Computed properties of Pb3Cu2Zn2P4 (P-3m1)

This crystal was modelled from Ca3Ag2Zn2P4 (P-3m1; itself a constructed crystal) by replacing Ca by Pb, then replacing Ag by Cu.

Method
Structure relaxed by r2SCAN in the program VASP. Also run on that structure: AM05 (VASP). Relaxed separately: PBEsol (Quantum ESPRESSO) and the machine-learned potential PET-OMat-S.

Computing times, on virtual CPUs of a shared Intel Xeon server
Method | k-points | One run
r2SCAN (VASP) | 8×8×2 | not given
r2SCAN (GPAW) | 8×8×2 | 20 min on 8 CPUs
PBEsol (Quantum ESPRESSO) | 8×8×2 | not given
AM05 (VASP) | 8×8×2 | not given
OFR2 (VASP) | 8×8×2 | not given
HSE06 (VASP) | 8×8×2 | not given
PET-OMat-S | n/a | under 1 s on 1 CPU
One run is the wall time to compute the 11-atom cell from scratch, at fixed geometry with those k-points, plus any analysis of its bands, orbitals and charges, which differs between methods. HSE06 (VASP) takes its exact exchange from every second k-point along each axis.

The formation energy's elemental references include orthorhombic P. The density of states is a broadened average over interpolated bands, and can be 20% or more from the value at the Fermi level itself.

Structure
The crystal is trigonal (P-3m1). Its primitive cell in POSCAR format:
Pb3Cu2Zn2P4
1.0
4.0114 0 0
-2.0057 3.4739 0
0 0 15.8771
P Pb Zn Cu
4 3 2 2
Direct
0.3333 0.6667 0.3983
0.6667 0.3333 0.6017
0.3333 0.6667 0.8622
0.6667 0.3333 0.1378
0 0 0
0 0 0.271
0 0 0.729
0.3333 0.6667 0.5591
0.6667 0.3333 0.4409
0.3333 0.6667 0.1345
0.6667 0.3333 0.8655

Properties
Property | Method and value
Formation energy (eV/atom) | r2SCAN gives −0.111, PBEsol gives −0.075, PET-OMat-S gives −0.080
Volume per atom (Å³) | r2SCAN gives 20.11, PBEsol gives 19.44, PET-OMat-S gives 20.58
Bulk modulus (GPa) | PET-OMat-S gives 66
Density of states within 0.4 eV of E_F (states/eV per atom) | r2SCAN gives 0.18, PBEsol gives 0.22, AM05 gives 0.22

It has no band gap in r2SCAN. It has none in HSE06 either.

Stability
At 0 K, PET-OMat-S finds no imaginary vibration in a supercell of 44 atoms.